Relaxed structures from a DFT study of the Al vacancy on Al-terminated θ-CuAl2(110)

They can include metastable forms and reference structures, such as a clean host or a free molecule. Learned potentials proposed many of the starting structures, and made any amorphous part.

A slab (Al69Cu28), relaxed in r2SCAN with the first 42 atoms held:
97
Lattice="9.5986 -8.4877 0 11.9983 4.2438 0 0 0 23" pbc="T T F"
Al 9.599 -7.717 6.5
Al 9.599 -5.014 6.5
Al 14.398 -5.014 6.5
Al 19.197 -5.014 6.5
Al 7.199 -3.473 6.5
Al 11.998 -3.473 6.5
Al 16.798 -3.473 6.5
Al 2.4 -0.77 6.5
Al 7.199 -0.77 6.5
Al 11.998 -0.77 6.5
Al 16.798 -0.77 6.5
Al 4.799 0.77 6.5
Al 9.599 0.77 6.5
Al 14.398 0.77 6.5
Al 7.199 -6.366 7.851
Al 11.998 -6.366 7.851
Al 4.799 -2.122 7.851
Al 9.599 -2.122 7.851
Al 14.398 -2.122 7.851
Al 7.199 2.122 7.851
Al 11.998 2.122 7.851
Cu 5.999 -4.244 8.622
Cu 8.399 -4.244 8.622
Cu 10.798 -4.244 8.622
Cu 13.198 -4.244 8.622
Cu 15.598 -4.244 8.622
Cu 17.997 -4.244 8.622
Cu 20.397 -4.244 8.622
Cu 1.2 0 8.622
Cu 3.599 0 8.622
Cu 5.999 0 8.622
Cu 8.399 0 8.622
Cu 10.798 0 8.622
Cu 13.198 0 8.622
Cu 15.598 0 8.622
Al 9.599 -6.366 9.392
Al 14.398 -6.366 9.392
Al 2.4 -2.122 9.392
Al 7.199 -2.122 9.392
Al 11.998 -2.122 9.392
Al 16.798 -2.122 9.392
Al 9.599 2.122 9.392
Al 7.191 -4.978 10.707
Al 11.987 -4.959 10.707
Al 16.787 -4.976 10.722
Al 4.825 -3.495 10.711
Al 9.615 -3.471 10.731
Al 14.415 -3.503 10.699
Al 19.203 -3.534 10.719
Al 4.795 -0.709 10.723
Al 14.385 -0.713 10.711
Al 2.418 0.742 10.703
Al 7.219 0.736 10.725
Al 11.998 0.704 10.74
Al 11.995 3.515 10.696
Al 9.597 -0.71 10.795
Al 9.62 -6.356 12.082
Al 14.418 -6.367 12.077
Al 2.414 -2.105 12.086
Al 7.232 -2.125 12.084
Al 11.973 -2.092 12.14
Al 16.804 -2.118 12.074
Al 9.597 2.118 12.082
Cu 12.017 -6.354 12.789
Cu 8.418 -4.263 12.774
Cu 13.215 -4.238 12.768
Cu 17.985 -4.239 12.822
Cu 4.815 -2.108 12.81
Cu 14.409 -2.104 12.772
Cu 19.206 -2.131 12.802
Cu 1.213 0.015 12.795
Cu 6.026 -0.005 12.82
Cu 15.605 0.022 12.795
Cu 7.201 2.121 12.84
Cu 12.013 2.142 12.757
Cu 9.607 -2.123 12.95
Cu 10.81 0.014 12.953
Al 5.992 -4.263 13.559
Al 10.819 -4.251 13.613
Al 15.588 -4.227 13.59
Al 20.409 -4.216 13.571
Al 3.609 0.009 13.588
Al 8.416 -0.007 13.628
Al 13.219 0.026 13.59
Al 10.709 1.704 14.834
Al 10.758 -7.008 14.911
Al 13.224 -5.674 14.914
Al 8.137 -2.897 14.863
Al 13.265 -2.866 14.903
Al 3.516 -2.778 14.918
Al 17.937 -2.773 14.941
Al 15.613 -1.368 14.926
Al 13.21 2.872 14.942
Al 8.4 -5.668 14.963
Al 5.935 -1.381 15.002
Al 5.968 1.404 14.971
Al 8.326 2.902 15.007

A slab (Al69Cu28), relaxed in r2SCAN with the first 42 atoms held:
97
Lattice="9.5986 -8.4877 0 11.9983 4.2438 0 0 0 23" pbc="T T F"
Al 9.599 -7.717 6.5
Al 9.599 -5.014 6.5
Al 14.398 -5.014 6.5
Al 19.197 -5.014 6.5
Al 7.199 -3.473 6.5
Al 11.998 -3.473 6.5
Al 16.798 -3.473 6.5
Al 2.4 -0.77 6.5
Al 7.199 -0.77 6.5
Al 11.998 -0.77 6.5
Al 16.798 -0.77 6.5
Al 4.799 0.77 6.5
Al 9.599 0.77 6.5
Al 14.398 0.77 6.5
Al 7.199 -6.366 7.851
Al 11.998 -6.366 7.851
Al 4.799 -2.122 7.851
Al 9.599 -2.122 7.851
Al 14.398 -2.122 7.851
Al 7.199 2.122 7.851
Al 11.998 2.122 7.851
Cu 5.999 -4.244 8.622
Cu 8.399 -4.244 8.622
Cu 10.798 -4.244 8.622
Cu 13.198 -4.244 8.622
Cu 15.598 -4.244 8.622
Cu 17.997 -4.244 8.622
Cu 20.397 -4.244 8.622
Cu 1.2 0 8.622
Cu 3.599 0 8.622
Cu 5.999 0 8.622
Cu 8.399 0 8.622
Cu 10.798 0 8.622
Cu 13.198 0 8.622
Cu 15.598 0 8.622
Al 9.599 -6.366 9.392
Al 14.398 -6.366 9.392
Al 2.4 -2.122 9.392
Al 7.199 -2.122 9.392
Al 11.998 -2.122 9.392
Al 16.798 -2.122 9.392
Al 9.599 2.122 9.392
Al 7.188 -4.96 10.707
Al 11.987 -4.976 10.721
Al 16.794 -4.972 10.696
Al 4.816 -3.471 10.732
Al 9.616 -3.503 10.699
Al 14.403 -3.535 10.719
Al 19.216 -3.502 10.703
Al 9.586 -0.713 10.712
Al 14.391 -0.735 10.707
Al 2.419 0.736 10.724
Al 7.198 0.704 10.74
Al 12.024 0.749 10.711
Al 11.993 3.535 10.723
Al 4.799 -0.71 10.796
Al 9.618 -6.367 12.077
Al 14.396 -6.369 12.082
Al 2.434 -2.125 12.084
Al 7.174 -2.092 12.143
Al 12.004 -2.118 12.075
Al 16.819 -2.113 12.082
Al 9.614 2.138 12.085
Cu 7.218 -6.355 12.79
Cu 12 -6.366 12.839
Cu 8.415 -4.239 12.767
Cu 13.185 -4.239 12.822
Cu 18.011 -4.23 12.796
Cu 9.609 -2.103 12.774
Cu 14.407 -2.131 12.801
Cu 1.226 -0.006 12.819
Cu 10.807 0.022 12.795
Cu 15.618 -0.02 12.775
Cu 7.213 2.143 12.756
Cu 12.015 2.135 12.81
Cu 4.808 -2.123 12.952
Cu 6.01 0.015 12.953
Al 6.019 -4.252 13.61
Al 10.789 -4.228 13.589
Al 15.609 -4.216 13.572
Al 20.408 -4.236 13.588
Al 3.616 -0.006 13.628
Al 8.421 0.028 13.586
Al 13.191 -0.02 13.557
Al 5.913 1.703 14.835
Al 8.426 -5.675 14.915
Al 3.337 -2.899 14.864
Al 8.479 -2.877 14.909
Al 13.139 -2.773 14.941
Al 17.957 -2.766 14.912
Al 10.816 -1.368 14.926
Al 10.72 1.463 14.919
Al 8.415 2.866 14.941
Al 10.769 -7.085 14.971
Al 13.127 -5.588 15.004
Al 15.6 -1.427 14.963
Al 13.136 2.865 15.002

A slab (Al69Cu28), relaxed in r2SCAN with the first 42 atoms held:
97
Lattice="9.5986 -8.4877 0 11.9983 4.2438 0 0 0 23" pbc="T T F"
Al 9.599 -7.717 6.5
Al 9.599 -5.014 6.5
Al 14.398 -5.014 6.5
Al 19.197 -5.014 6.5
Al 7.199 -3.473 6.5
Al 11.998 -3.473 6.5
Al 16.798 -3.473 6.5
Al 2.4 -0.77 6.5
Al 7.199 -0.77 6.5
Al 11.998 -0.77 6.5
Al 16.798 -0.77 6.5
Al 4.799 0.77 6.5
Al 9.599 0.77 6.5
Al 14.398 0.77 6.5
Al 7.199 -6.366 7.851
Al 11.998 -6.366 7.851
Al 4.799 -2.122 7.851
Al 9.599 -2.122 7.851
Al 14.398 -2.122 7.851
Al 7.199 2.122 7.851
Al 11.998 2.122 7.851
Cu 5.999 -4.244 8.622
Cu 8.399 -4.244 8.622
Cu 10.798 -4.244 8.622
Cu 13.198 -4.244 8.622
Cu 15.598 -4.244 8.622
Cu 17.997 -4.244 8.622
Cu 20.397 -4.244 8.622
Cu 1.2 0 8.622
Cu 3.599 0 8.622
Cu 5.999 0 8.622
Cu 8.399 0 8.622
Cu 10.798 0 8.622
Cu 13.198 0 8.622
Cu 15.598 0 8.622
Al 9.599 -6.366 9.392
Al 14.398 -6.366 9.392
Al 2.4 -2.122 9.392
Al 7.199 -2.122 9.392
Al 11.998 -2.122 9.392
Al 16.798 -2.122 9.392
Al 9.599 2.122 9.392
Al 7.19 -4.965 10.716
Al 11.981 -4.975 10.708
Al 16.78 -4.977 10.708
Al 4.817 -3.513 10.709
Al 9.608 -3.523 10.716
Al 14.408 -3.519 10.706
Al 19.205 -3.507 10.71
Al 4.789 -0.714 10.748
Al 9.592 -0.737 10.71
Al 14.388 -0.725 10.706
Al 2.411 0.714 10.748
Al 7.207 0.714 10.716
Al 12.016 0.733 10.708
Al 11.991 3.53 10.716
Al 9.596 -6.36 12.09
Al 7.202 -2.127 12.09
Al 12.002 -2.116 12.091
Al 16.794 -2.127 12.091
Al 9.599 2.122 12.093
Al 14.353 -6.454 12.159
Al 2.445 -2.034 12.159
Cu 7.194 -6.359 12.792
Cu 11.976 -6.349 12.798
Cu 8.399 -4.244 12.822
Cu 13.203 -4.247 12.777
Cu 17.998 -4.247 12.804
Cu 4.822 -2.139 12.798
Cu 9.604 -2.129 12.792
Cu 14.398 -2.122 12.778
Cu 1.187 0.021 12.836
Cu 6.012 -0.021 12.836
Cu 10.798 0.003 12.804
Cu 15.593 0.002 12.777
Cu 7.196 2.116 12.764
Cu 12.002 2.127 12.764
Al 5.992 -4.257 13.591
Al 15.596 -4.25 13.61
Al 10.806 -4.231 13.591
Al 20.387 -4.248 13.594
Al 8.409 0.004 13.595
Al 13.2 0.006 13.61
Al 10.792 -7.035 14.889
Al 8.439 -5.698 14.929
Al 13.24 -5.678 14.894
Al 3.559 -2.81 14.895
Al 8.36 -2.79 14.93
Al 13.18 -2.817 14.902
Al 17.969 -2.796 14.92
Al 6.007 -1.453 14.889
Al 10.829 -1.448 14.92
Al 15.617 -1.428 14.902
Al 10.783 1.447 14.911
Al 5.973 1.465 14.894
Al 8.415 2.796 14.911
Al 13.226 2.779 14.893

A slab (Al69Cu28), relaxed in r2SCAN with the first 42 atoms held:
97
Lattice="9.5986 -8.4877 0 11.9983 4.2438 0 0 0 23" pbc="T T F"
Al 9.599 -7.717 6.5
Al 9.599 -5.014 6.5
Al 14.398 -5.014 6.5
Al 19.197 -5.014 6.5
Al 7.199 -3.473 6.5
Al 11.998 -3.473 6.5
Al 16.798 -3.473 6.5
Al 2.4 -0.77 6.5
Al 7.199 -0.77 6.5
Al 11.998 -0.77 6.5
Al 16.798 -0.77 6.5
Al 4.799 0.77 6.5
Al 9.599 0.77 6.5
Al 14.398 0.77 6.5
Al 7.199 -6.366 7.851
Al 11.998 -6.366 7.851
Al 4.799 -2.122 7.851
Al 9.599 -2.122 7.851
Al 14.398 -2.122 7.851
Al 7.199 2.122 7.851
Al 11.998 2.122 7.851
Cu 5.999 -4.244 8.622
Cu 8.399 -4.244 8.622
Cu 10.798 -4.244 8.622
Cu 13.198 -4.244 8.622
Cu 15.598 -4.244 8.622
Cu 17.997 -4.244 8.622
Cu 20.397 -4.244 8.622
Cu 1.2 0 8.622
Cu 3.599 0 8.622
Cu 5.999 0 8.622
Cu 8.399 0 8.622
Cu 10.798 0 8.622
Cu 13.198 0 8.622
Cu 15.598 0 8.622
Al 9.599 -6.366 9.392
Al 14.398 -6.366 9.392
Al 2.4 -2.122 9.392
Al 7.199 -2.122 9.392
Al 11.998 -2.122 9.392
Al 16.798 -2.122 9.392
Al 9.599 2.122 9.392
Al 7.182 -4.993 10.706
Al 16.771 -4.977 10.727
Al 11.994 -4.929 10.742
Al 4.816 -3.495 10.706
Al 9.595 -3.474 10.728
Al 19.199 -3.54 10.719
Al 14.401 -0.77 10.729
Al 4.798 -0.704 10.719
Al 2.413 0.75 10.695
Al 7.226 0.733 10.727
Al 12.003 0.685 10.742
Al 11.985 3.494 10.696
Al 14.402 -3.533 10.802
Al 9.595 -0.711 10.802
Al 11.999 -2.122 11.948
Al 9.594 -6.38 12.074
Al 14.393 -6.332 12.083
Al 2.405 -2.108 12.075
Al 7.255 -2.128 12.099
Al 16.742 -2.116 12.099
Al 9.605 2.087 12.083
Cu 11.985 -6.356 12.764
Cu 8.411 -4.282 12.769
Cu 17.967 -4.243 12.821
Cu 4.816 -2.1 12.804
Cu 19.182 -2.144 12.804
Cu 1.2 0 12.782
Cu 6.03 -0.001 12.822
Cu 15.586 0.038 12.769
Cu 7.199 2.122 12.84
Cu 12.013 2.112 12.764
Cu 13.132 -4.193 12.997
Cu 9.664 -2.159 12.977
Cu 14.334 -2.086 12.977
Cu 10.865 -0.051 12.998
Al 5.999 -4.244 13.542
Al 20.397 -4.236 13.549
Al 3.6 -0.008 13.55
Al 15.563 -4.229 13.593
Al 8.434 -0.016 13.593
Al 10.724 -4.365 13.757
Al 13.273 0.12 13.757
Al 11.999 -2.122 14.584
Al 13.298 -5.938 14.835
Al 10.701 1.694 14.836
Al 10.774 -7.089 14.936
Al 8.208 -2.96 14.893
Al 15.79 -1.284 14.893
Al 13.225 2.845 14.936
Al 8.426 -5.718 14.952
Al 3.574 -2.77 14.953
Al 17.974 -2.817 14.976
Al 6.024 -1.428 14.976
Al 6.07 1.339 15.017
Al 8.331 2.904 15.016
